Relaxed structures from a DFT study of Ti on Ga's site in GaP (F-43m)

They can include metastable forms and reference structures, such as a clean host or a free molecule. Learned potentials proposed many of the starting structures, and made any amorphous part.

A periodic cell (Ga127P128Ti, charge +1), relaxed in HSE06:
256
Lattice="-10.9302 10.9302 10.9302 10.9302 -10.9302 10.9302 10.9302 10.9302 -10.9302" pbc="T T T"
Ga 10.93 8.198 -8.197
Ga 8.2 10.931 -8.195
P 6.831 6.832 -6.831
P 12.296 6.832 -6.831
P 9.564 9.563 -6.831
P 6.832 12.297 -6.83
Ga 10.928 5.469 -5.466
Ga 16.392 5.464 -5.462
Ga 8.197 8.199 -5.465
Ga 5.467 10.931 -5.462
Ga 10.931 10.927 -5.466
Ga 8.199 13.658 -5.463
P 6.829 4.102 -4.099
P 12.296 4.103 -4.099
P 4.098 6.832 -4.098
P 9.563 6.832 -4.099
P 6.831 9.563 -4.098
P 4.099 12.297 -4.098
P 9.563 12.292 -4.099
P 6.828 15.026 -4.101
Ga 5.461 2.736 -2.737
Ga 10.93 2.745 -2.732
Ga 16.399 2.736 -2.727
Ga 2.732 5.465 -2.733
Ga 8.196 5.469 -2.734
Ga 13.663 5.469 -2.731
Ga 5.465 8.198 -2.732
Ga 10.93 8.198 -2.732
Ga 2.732 10.93 -2.731
Ga 8.196 10.927 -2.731
Ga 5.461 13.659 -2.727
P 1.365 1.366 -1.366
P 6.828 1.369 -1.364
P 12.298 1.378 -1.364
P 17.764 1.368 -1.365
P 4.099 4.099 -1.366
P 9.563 4.103 -1.366
P 15.03 4.102 -1.365
P 1.366 6.831 -1.367
P 6.831 6.832 -1.366
P 12.296 6.832 -1.366
P 4.098 9.564 -1.367
P 9.563 9.563 -1.366
P 1.365 12.296 -1.367
P 6.829 12.293 -1.365
P 4.095 15.027 -1.365
P 1.365 17.761 -1.366
Ga 0 0 0
Ga 10.955 0.024 0.024
Ga 16.405 0.007 0.008
Ga 2.733 2.73 -0.003
Ga 8.199 2.737 -0.002
Ga 13.67 2.743 0.008
Ga 5.467 5.464 -0.003
Ga 10.931 5.469 0.001
Ga 2.733 8.196 -0.003
Ga 8.197 8.197 0
Ga 5.462 10.927 0.002
Ga 10.928 10.927 0.001
Ga 2.729 13.66 0.001
Ga 8.19 13.653 0.008
Ga -0.002 16.395 0
Ga 5.454 16.388 0.008
Ga 2.728 19.126 0.001
P 1.365 -1.367 1.366
P 6.828 -1.364 1.369
P 12.298 -1.365 1.378
P 17.764 -1.366 1.368
P -1.367 1.367 1.367
P 4.099 1.365 1.366
P 9.561 1.369 1.369
P 15.031 1.369 1.369
P 1.366 4.097 1.363
P 6.832 4.098 1.366
P 12.297 4.102 1.368
P 4.1 6.831 1.363
P 9.564 6.832 1.366
P 1.366 9.564 1.363
P 6.831 9.564 1.367
P 4.097 12.295 1.368
P 9.563 12.293 1.368
P 1.366 15.029 1.367
P 6.829 15.027 1.369
P -1.366 17.762 1.366
P 4.095 17.761 1.368
Ga 5.461 -2.738 2.737
Ga 10.93 -2.733 2.745
Ga 16.399 -2.728 2.737
Ga 2.733 -0.003 2.73
Ga 8.199 -0.002 2.737
Ga 13.67 0.007 2.743
Ga 0.005 2.729 2.729
Ga 5.468 2.729 2.73
Ga 10.935 2.736 2.737
Ga 16.398 2.736 2.736
Ga 2.739 5.458 2.723
Ga 8.2 5.464 2.73
Ga 13.663 5.468 2.735
Ga -0.001 8.198 2.72
Ga 5.468 8.193 2.729
Ga 10.93 8.198 2.733
Ga 2.73 10.928 2.728
Ga 8.196 10.927 2.735
Ga -0.006 13.667 2.729
Ga 5.462 13.66 2.736
Ga 2.729 16.394 2.735
P 6.829 -4.099 4.102
P 12.296 -4.099 4.103
P 4.099 -1.367 4.099
P 9.563 -1.366 4.103
P 15.03 -1.366 4.102
P 1.366 1.363 4.097
P 6.832 1.365 4.098
P 12.297 1.368 4.102
P -1.369 4.096 4.096
P 4.101 4.096 4.097
P 9.564 4.099 4.099
P 15.029 4.1 4.1
P 1.368 6.83 4.088
P 6.834 6.831 4.097
P 12.295 6.832 4.099
P -1.369 9.566 4.088
P 4.101 9.566 4.096
P 9.564 9.564 4.099
P 1.368 12.299 4.096
P 6.83 12.295 4.1
P -1.367 15.032 4.097
P 4.097 15.028 4.1
Ga 0.025 5.441 5.442
Ga -2.757 8.223 5.442
Ga 2.756 8.172 5.442
Ga -0.026 10.954 5.442
Ga 10.928 -5.466 5.469
Ga 16.392 -5.462 5.464
Ga 2.732 -2.734 5.465
Ga 8.196 -2.734 5.469
Ga 13.663 -2.731 5.469
Ga 5.467 -0.003 5.464
Ga 10.931 0.001 5.469
Ga 2.739 2.722 5.458
Ga 8.2 2.73 5.464
Ga 13.663 2.735 5.468
Ga 5.475 5.458 5.458
Ga 10.931 5.465 5.465
Ga 16.39 5.467 5.468
Ga 8.201 8.196 5.464
Ga 13.659 8.199 5.464
Ga 5.469 10.928 5.468
Ga -2.741 13.673 5.458
Ga 2.73 13.667 5.468
Ga 8.196 13.66 5.468
P 6.831 -6.832 6.832
P 12.296 -6.831 6.832
P 4.098 -4.098 6.832
P 9.563 -4.099 6.833
P 1.366 -1.367 6.831
P 6.831 -1.367 6.832
P 12.296 -1.366 6.833
P 4.1 1.363 6.831
P 9.564 1.366 6.832
P 1.368 4.087 6.83
P 6.834 4.097 6.831
P 12.295 4.099 6.832
P -1.379 6.819 6.82
P 4.11 6.83 6.83
P 9.565 6.831 6.831
P 15.025 6.831 6.832
P -4.111 9.566 6.83
P 1.378 9.576 6.82
P 6.835 9.564 6.832
P -1.369 12.308 6.83
P 4.101 12.299 6.829
Ga 10.93 -8.198 8.198
Ga 8.197 -5.465 8.199
Ga 5.465 -2.733 8.198
Ga 10.93 -2.733 8.198
Ga 2.733 -0.004 8.196
Ga 8.197 0 8.197
Ga -0.001 2.72 8.198
Ga 5.468 2.729 8.193
Ga 10.93 2.733 8.198
Ga -2.757 5.441 8.223
Ga 2.756 5.441 8.173
Ga 8.201 5.464 8.197
Ga 13.659 5.464 8.2
Ga -5.478 8.198 8.198
Ti 0 8.197 8.198
Ga 5.477 8.198 8.198
Ga 10.93 8.198 8.198
Ga 8.201 10.931 8.2
Ga -2.757 10.954 8.173
Ga 2.756 10.954 8.223
P 9.564 -6.831 9.564
P 6.831 -4.098 9.564
P 4.098 -1.367 9.564
P 9.563 -1.366 9.563
P 1.366 1.362 9.565
P 6.831 1.367 9.564
P -1.369 4.087 9.566
P 4.101 4.096 9.567
P 9.564 4.099 9.564
P -4.111 6.83 9.566
P 1.378 6.819 9.577
P 6.835 6.831 9.565
P -6.836 9.564 9.565
P -1.379 9.576 9.576
P 4.11 9.566 9.566
P 9.565 9.564 9.565
Ga 8.2 -8.195 10.932
Ga 5.467 -5.462 10.932
Ga 10.931 -5.466 10.927
Ga 2.732 -2.732 10.931
Ga 8.196 -2.731 10.927
Ga 5.462 0.001 10.928
Ga 10.928 0.001 10.927
Ga 2.73 2.728 10.928
Ga 8.196 2.735 10.928
Ga 5.469 5.467 10.929
Ga 8.201 8.199 10.932
Ga -5.47 10.928 10.928
Ga -0.026 5.441 10.954
Ga -2.757 8.172 10.954
Ga 2.756 8.223 10.954
P 6.832 -6.83 12.298
P 4.099 -4.099 12.297
P 9.563 -4.099 12.293
P 1.365 -1.367 12.297
P 6.829 -1.366 12.294
P 4.097 1.367 12.296
P 9.563 1.368 12.294
P 1.368 4.096 12.3
P 6.83 4.1 12.296
P -1.369 6.83 12.308
P 4.101 6.829 12.3
Ga 8.199 -5.463 13.659
Ga 5.461 -2.728 13.659
Ga 2.729 0.001 13.661
Ga 8.19 0.007 13.653
Ga -0.006 2.729 13.667
Ga 5.462 2.736 13.66
Ga -2.741 5.458 13.673
Ga 2.73 5.467 13.668
Ga 8.196 5.468 13.661
P 6.828 -4.101 15.027
P 4.095 -1.366 15.028
P 1.366 1.366 15.029
P 6.829 1.369 15.027
P -1.367 4.097 15.033
P 4.097 4.1 15.029
Ga -0.001 0 16.396
Ga 5.454 0.007 16.388
Ga 2.729 2.735 16.395
P 1.365 -1.366 17.762
P -1.366 1.366 17.762
P 4.095 1.368 17.761
Ga 2.728 0.001 19.127

A periodic cell (Ga127P128Ti, net moment 1 μB), relaxed in HSE06:
256
Lattice="-10.9302 10.9302 10.9302 10.9302 -10.9302 10.9302 10.9302 10.9302 -10.9302" pbc="T T T"
Ga 8.191 10.93 -8.191
P 6.832 6.83 -6.832
P 9.566 9.562 -6.833
P 6.827 12.299 -6.827
Ga 5.465 5.466 -5.465
Ga 8.198 8.197 -5.466
Ga 13.661 8.195 -5.465
Ga 5.463 10.93 -5.463
P 6.831 4.099 -4.099
P 12.297 4.092 -4.093
P 4.101 6.836 -4.101
P 9.564 6.83 -4.099
P 6.833 9.565 -4.1
P 4.098 12.296 -4.098
Ga 5.465 2.735 -2.731
Ga 10.93 2.729 -2.728
Ga 16.396 2.733 -2.732
Ga 2.734 5.473 -2.734
Ga 8.198 5.465 -2.732
Ga 13.662 5.465 -2.732
Ga 5.467 8.2 -2.733
Ga 10.93 8.197 -2.733
Ga 2.732 10.93 -2.732
Ga 8.199 10.93 -2.734
Ga 5.467 13.66 -2.733
Ga 2.734 16.389 -2.734
P 1.396 1.422 -1.396
P 6.829 1.367 -1.365
P 12.297 1.365 -1.364
P 17.763 1.369 -1.364
P 4.113 4.118 -1.368
P 9.563 4.099 -1.366
P 15.029 4.1 -1.366
P 1.366 6.835 -1.366
P 6.837 6.838 -1.367
P 12.296 6.831 -1.366
P 4.1 9.565 -1.366
P 9.566 9.565 -1.367
P 1.366 12.296 -1.366
P 6.833 12.295 -1.367
P 4.101 15.024 -1.367
P 1.369 17.752 -1.369
Ti -0.001 0 0
Ga 5.463 0 0
Ga 10.93 0 0
Ga 16.397 0 0
Ga 8.196 2.733 0
Ga 13.664 2.733 0
Ga 2.751 2.76 -0.001
Ga 0 5.47 0
Ga 5.474 5.477 0.002
Ga 10.93 5.465 0
Ga 2.733 8.2 0
Ga 8.201 8.201 0.001
Ga 0 10.93 0
Ga 5.466 10.93 0
Ga 2.733 13.661 0
Ga 0 16.391 0
Ga 5.474 16.383 -0.001
Ga 2.751 19.101 0.002
P 6.829 -1.367 1.366
P 12.297 -1.365 1.364
P -1.396 1.422 1.397
P 4.097 1.369 1.364
P 9.562 1.365 1.364
P 15.03 1.367 1.366
P 1.369 4.109 1.369
P 6.831 4.1 1.366
P 12.297 4.099 1.366
P -1.367 6.835 1.367
P 4.101 6.836 1.367
P 9.564 6.831 1.367
P 1.366 9.565 1.366
P 6.833 9.565 1.367
P -1.367 12.296 1.367
P 4.1 12.295 1.367
P 1.366 15.025 1.367
P 4.113 17.742 1.368
P -1.369 17.752 1.369
P 1.396 20.438 1.396
Ga 10.93 -2.729 2.729
Ga 16.396 -2.733 2.732
Ga 2.739 0 2.739
Ga 8.196 0 2.731
Ga 13.664 0 2.731
Ga 5.464 2.733 2.732
Ga 10.93 2.729 2.729
Ga 16.395 2.735 2.731
Ga -2.735 5.473 2.734
Ga 2.734 5.472 2.735
Ga 8.198 5.465 2.732
Ga 13.662 5.466 2.732
Ga 0 8.2 2.734
Ga 5.467 8.2 2.734
Ga 10.93 8.197 2.734
Ga -2.733 10.93 2.733
Ga 2.732 10.93 2.733
Ga 8.199 10.93 2.734
Ga -0.001 13.661 2.734
Ga 5.467 13.66 2.733
Ga -2.735 16.389 2.735
Ga 2.734 16.388 2.734
Ga -0.002 2.76 2.752
Ga 0.001 19.101 2.752
P 6.831 -4.099 4.099
P 12.297 -4.092 4.093
P 4.102 -1.368 4.103
P 9.563 -1.365 4.097
P 15.03 -1.366 4.098
P 1.364 1.369 4.097
P 6.83 1.366 4.098
P 12.297 1.365 4.097
P -1.369 4.118 4.113
P 4.098 4.1 4.098
P 9.563 4.092 4.093
P 15.028 4.099 4.099
P -4.101 6.836 4.101
P 1.367 6.836 4.101
P 6.831 6.831 4.099
P 12.296 6.83 4.099
P -1.367 9.565 4.1
P 4.098 9.565 4.099
P 9.564 9.563 4.101
P -4.099 12.296 4.099
P 1.366 12.295 4.1
P 6.832 12.296 4.1
P -1.368 15.024 4.101
P 4.101 15.025 4.101
P 1.368 17.742 4.113
Ga 5.465 -5.466 5.466
Ga 10.928 -5.453 5.456
Ga 8.197 -2.73 5.463
Ga 13.663 -2.73 5.464
Ga 0 0 5.464
Ga 5.466 0 5.467
Ga 10.93 0 5.464
Ga -2.732 2.735 5.466
Ga 2.732 2.733 5.464
Ga 8.197 2.73 5.464
Ga 13.663 2.73 5.463
Ga -5.466 5.466 5.466
Ga 0.001 5.477 5.475
Ga 5.464 5.464 5.465
Ga 10.931 5.453 5.456
Ga -2.734 8.2 5.467
Ga 2.733 8.2 5.467
Ga 8.199 8.195 5.465
Ga -5.464 10.93 5.464
Ga 0 10.93 5.467
Ga 5.463 10.93 5.464
Ga -2.734 13.66 5.467
Ga 2.733 13.66 5.467
Ga -0.002 16.384 5.475
P 6.832 -6.83 6.832
P 12.298 -6.812 6.817
P 4.099 -4.099 6.832
P 9.563 -4.094 6.829
P 1.365 -1.367 6.83
P 6.831 -1.365 6.832
P 12.296 -1.365 6.83
P -1.366 1.367 6.83
P 4.097 1.365 6.83
P 9.563 1.365 6.83
P -4.099 4.099 6.832
P 1.366 4.1 6.831
P 6.829 4.095 6.829
P 12.297 4.094 6.829
P -6.833 6.83 6.832
P -1.368 6.838 6.838
P 4.098 6.831 6.831
P 9.562 6.812 6.817
P -4.101 9.565 6.833
P 1.367 9.565 6.834
P 6.827 9.562 6.828
P 12.294 9.562 6.833
P -6.828 12.299 6.828
P -1.367 12.295 6.834
P 4.1 12.296 6.833
Ga 10.932 -8.171 8.179
Ga 8.196 -5.459 8.196
Ga 5.463 -2.73 8.197
Ga 10.93 -2.73 8.197
Ga 2.731 0 8.197
Ga 8.197 0 8.198
Ga 0 2.733 8.197
Ga 5.463 2.73 8.197
Ga 10.93 2.73 8.197
Ga -2.733 5.466 8.198
Ga 2.732 5.465 8.198
Ga 8.196 5.457 8.196
Ga -5.467 8.198 8.199
Ga 0 8.201 8.202
Ga 5.464 8.195 8.199
Ga 10.928 8.17 8.179
Ga -8.192 10.93 8.192
Ga -2.734 10.93 8.199
Ga 2.734 10.93 8.199
Ga 8.191 10.931 8.191
P 9.533 9.507 9.534
P 9.561 -6.822 9.561
P 6.829 -4.094 9.563
P 4.096 -1.365 9.564
P 9.563 -1.365 9.564
P 1.364 1.365 9.563
P 6.83 1.365 9.564
P -1.366 4.099 9.564
P 4.092 4.092 9.563
P 9.563 4.095 9.564
P -4.1 6.83 9.564
P 1.366 6.832 9.565
P 6.817 6.812 9.562
P -6.834 9.562 9.566
P -1.368 9.565 9.566
P 4.1 9.563 9.565
Ga 8.179 -8.171 10.932
Ga 5.456 -5.453 10.929
Ga 2.728 -2.729 10.93
Ga 8.196 -2.73 10.93
Ga 0 0 10.93
Ga 5.463 0 10.93
Ga -2.729 2.729 10.93
Ga 2.728 2.729 10.931
Ga 8.196 2.73 10.931
Ga 0 5.465 10.93
Ga 5.455 5.453 10.932
Ga -2.734 8.197 10.93
Ga 2.733 8.197 10.93
Ga 8.178 8.17 10.929
P 6.817 -6.812 12.299
P 4.093 -4.092 12.298
P 1.364 -1.365 12.298
P 6.83 -1.365 12.297
P -1.365 1.365 12.298
P 4.096 1.365 12.297
P -4.093 4.092 12.298
P 1.365 4.099 12.297
P 6.829 4.094 12.298
P -1.367 6.832 12.296
P 4.099 6.83 12.297
P 6.833 9.562 12.295
Ga 5.463 -2.73 13.664
Ga 2.731 0 13.664
Ga 0 2.733 13.664
Ga 5.463 2.73 13.664
Ga -2.733 5.465 13.663
Ga 2.732 5.466 13.663
Ga -5.465 8.195 13.662
P 4.097 -1.366 15.03
P 1.365 1.367 15.031
P -1.367 4.1 15.029
P 4.099 4.099 15.029
Ga 2.732 -2.733 16.396
Ga 0 0 16.397
Ga -2.732 2.733 16.396
Ga 2.731 2.735 16.395
P -1.365 1.369 17.763

A periodic cell (Ga127P128Ti, charge -1, net moment 2 μB), relaxed in HSE06:
256
Lattice="-10.9302 10.9302 10.9302 10.9302 -10.9302 10.9302 10.9302 10.9302 -10.9302" pbc="T T T"
Ga 10.954 8.186 -8.186
Ga 8.186 10.955 -8.186
P 6.834 6.834 -6.834
P 12.299 6.81 -6.81
P 9.564 9.564 -6.838
P 6.81 12.299 -6.81
Ga 5.469 5.469 -5.469
Ga 10.933 5.454 -5.454
Ga 8.204 8.204 -5.472
Ga 5.454 10.933 -5.454
P 6.835 4.102 -4.102
P 12.297 4.09 -4.09
P 4.102 6.835 -4.102
P 9.564 6.832 -4.1
P 6.831 9.564 -4.1
P 4.09 12.297 -4.09
Ga 5.466 2.737 -2.736
Ga 10.93 2.727 -2.727
Ga 16.402 2.726 -2.726
Ga 2.736 5.466 -2.736
Ga 8.2 5.468 -2.734
Ga 13.664 5.462 -2.73
Ga 5.467 8.2 -2.734
Ga 10.932 8.198 -2.736
Ga 2.727 10.931 -2.727
Ga 8.198 10.932 -2.736
Ga 5.462 13.664 -2.73
Ga 2.726 16.402 -2.726
P 1.417 1.417 -1.417
P 6.828 1.366 -1.366
P 12.298 1.364 -1.364
P 17.768 1.366 -1.366
P 4.12 4.12 -1.368
P 9.563 4.098 -1.366
P 15.03 4.099 -1.366
P 1.366 6.828 -1.366
P 6.84 6.84 -1.367
P 12.296 6.832 -1.367
P 4.098 9.564 -1.366
P 9.566 9.566 -1.368
P 1.363 12.299 -1.364
P 6.832 12.296 -1.367
P 4.098 15.03 -1.366
P 1.366 17.768 -1.366
Ti 0 0 0
Ga 5.454 0 0
Ga 10.93 0 0
Ga 16.406 0 0
Ga 2.744 2.744 -0.024
Ga 8.194 2.732 -0.001
Ga 13.666 2.732 0.002
Ga 0 5.454 0
Ga 5.476 5.476 -0.003
Ga 10.93 5.465 0
Ga 2.732 8.194 -0.001
Ga 8.203 8.203 0
Ga 0 10.93 0
Ga 5.465 10.93 0
Ga 2.732 13.667 0.002
Ga 0 16.406 0
P 1.417 -1.417 1.417
P 6.828 -1.366 1.366
P 12.298 -1.364 1.364
P 17.768 -1.366 1.366
P -1.417 1.417 1.417
P 4.092 1.366 1.366
P 9.562 1.364 1.364
P 15.032 1.366 1.366
P 1.366 4.092 1.366
P 6.83 4.099 1.366
P 12.297 4.098 1.366
P -1.367 6.828 1.366
P 4.098 6.83 1.366
P 9.564 6.832 1.367
P 1.363 9.562 1.364
P 6.832 9.565 1.367
P -1.364 12.299 1.364
P 4.098 12.297 1.366
P 1.366 15.032 1.366
P -1.366 17.768 1.366
Ga 5.466 -2.736 2.737
Ga 10.93 -2.727 2.727
Ga 16.402 -2.726 2.726
Ga 2.744 -0.025 2.744
Ga 8.194 -0.002 2.732
Ga 13.666 0.001 2.732
Ga -0.025 2.744 2.744
Ga 5.458 2.726 2.726
Ga 10.93 2.727 2.727
Ga 16.394 2.736 2.737
Ga -2.737 5.466 2.737
Ga 2.726 5.458 2.726
Ga 8.196 5.463 2.73
Ga 13.66 5.468 2.734
Ga -0.002 8.194 2.732
Ga 5.462 8.196 2.73
Ga 10.928 8.198 2.736
Ga -2.728 10.93 2.727
Ga 2.727 10.93 2.727
Ga 8.198 10.929 2.736
Ga 0.001 13.666 2.732
Ga 5.467 13.66 2.734
Ga -2.727 16.402 2.726
Ga 2.736 16.394 2.737
P 6.835 -4.102 4.102
P 12.297 -4.09 4.09
P 4.12 -1.369 4.12
P 9.563 -1.366 4.098
P 15.03 -1.366 4.099
P 1.366 1.366 4.093
P 6.83 1.366 4.099
P 12.297 1.366 4.098
P -1.369 4.12 4.12
P 4.096 4.096 4.096
P 9.563 4.09 4.09
P 15.025 4.102 4.102
P -4.102 6.835 4.102
P 1.365 6.831 4.099
P 6.828 6.828 4.095
P 12.296 6.832 4.1
P -1.366 9.563 4.098
P 4.09 9.563 4.09
P 9.564 9.564 4.102
P -4.09 12.297 4.09
P 1.365 12.297 4.098
P 6.831 12.296 4.1
P -1.366 15.03 4.099
P 4.101 15.025 4.102
Ga 5.469 -5.469 5.469
Ga 10.933 -5.454 5.454
Ga 2.736 -2.737 5.466
Ga 8.2 -2.734 5.468
Ga 13.664 -2.73 5.463
Ga 0 0 5.454
Ga 5.476 -0.003 5.476
Ga 10.93 0 5.465
Ga -2.737 2.736 5.466
Ga 2.726 2.726 5.458
Ga 8.196 2.73 5.463
Ga 13.66 2.734 5.468
Ga -5.469 5.469 5.469
Ga -0.003 5.476 5.476
Ga 5.461 5.461 5.461
Ga 10.927 5.454 5.454
Ga -2.734 8.2 5.468
Ga 2.73 8.196 5.463
Ga 8.193 8.194 5.464
Ga -5.454 10.933 5.454
Ga 0 10.93 5.465
Ga 5.454 10.928 5.454
Ga -2.73 13.664 5.463
Ga 2.734 13.66 5.468
P 6.834 -6.834 6.834
P 12.299 -6.81 6.81
P 4.102 -4.102 6.836
P 9.564 -4.1 6.832
P 1.366 -1.366 6.828
P 6.84 -1.367 6.84
P 12.296 -1.367 6.832
P -1.367 1.366 6.828
P 4.098 1.366 6.831
P 9.564 1.367 6.832
P -4.102 4.102 6.836
P 1.365 4.099 6.831
P 6.828 4.095 6.829
P 12.296 4.1 6.832
P -6.834 6.834 6.834
P -1.367 6.84 6.84
P 4.094 6.828 6.828
P 9.561 6.81 6.811
P -4.1 9.564 6.832
P 1.366 9.565 6.832
P 6.81 9.562 6.81
P -6.811 12.299 6.811
P -1.367 12.296 6.832
P 4.1 12.296 6.832
Ga 10.954 -8.186 8.186
Ga 8.204 -5.472 8.204
Ga 5.467 -2.734 8.2
Ga 10.932 -2.736 8.198
Ga 2.732 -0.002 8.194
Ga 8.203 0 8.203
Ga -0.002 2.732 8.194
Ga 5.462 2.73 8.196
Ga 10.928 2.736 8.198
Ga -2.735 5.468 8.2
Ga 2.73 5.463 8.196
Ga 8.193 5.464 8.194
Ga -5.472 8.204 8.204
Ga -0.001 8.203 8.203
Ga 5.464 8.194 8.194
Ga 10.906 8.186 8.186
Ga -2.737 10.932 8.198
Ga 2.736 10.929 8.198
Ga 8.186 10.906 8.186
Ga -8.186 10.955 8.186
P 9.513 9.513 9.513
P 9.564 -6.838 9.564
P 6.831 -4.1 9.565
P 4.098 -1.366 9.564
P 9.566 -1.368 9.567
P 1.363 1.364 9.562
P 6.832 1.367 9.565
P -1.366 4.098 9.564
P 4.09 4.09 9.563
P 9.564 4.102 9.564
P -4.1 6.832 9.565
P 1.366 6.832 9.565
P 6.81 6.81 9.562
P -6.838 9.564 9.564
P -1.369 9.566 9.567
P 4.102 9.564 9.564
Ga 5.454 -5.454 10.933
Ga 2.727 -2.727 10.931
Ga 8.198 -2.736 10.932
Ga 0 0 10.93
Ga 5.465 0 10.93
Ga -2.728 2.727 10.931
Ga 2.727 2.727 10.93
Ga 8.198 2.736 10.929
Ga -5.454 5.454 10.933
Ga 0 5.465 10.93
Ga 5.454 5.454 10.928
Ga -2.737 8.198 10.932
Ga 2.736 8.198 10.929
Ga 8.186 8.186 10.906
Ga 8.186 -8.186 10.955
Ga -8.186 8.186 10.955
P 6.81 -6.81 12.299
P 4.09 -4.09 12.297
P 1.363 -1.364 12.299
P 6.832 -1.367 12.296
P -1.364 1.364 12.299
P 4.098 1.366 12.297
P -4.09 4.09 12.297
P 1.365 4.098 12.297
P 6.831 4.1 12.296
P -6.811 6.81 12.299
P -1.367 6.832 12.296
P 4.1 6.831 12.296
Ga 5.462 -2.73 13.664
Ga 2.732 0.001 13.667
Ga 0.001 2.732 13.667
Ga 5.467 2.734 13.66
Ga -2.73 5.463 13.664
Ga 2.734 5.468 13.66
P 4.098 -1.366 15.03
P 1.366 1.366 15.033
P -1.366 4.099 15.03
P 4.102 4.102 15.025
Ga 2.726 -2.726 16.402
Ga 0 0 16.406
Ga -2.727 2.726 16.402
Ga 2.736 2.736 16.394
P 1.366 -1.366 17.768
P -1.367 1.366 17.768
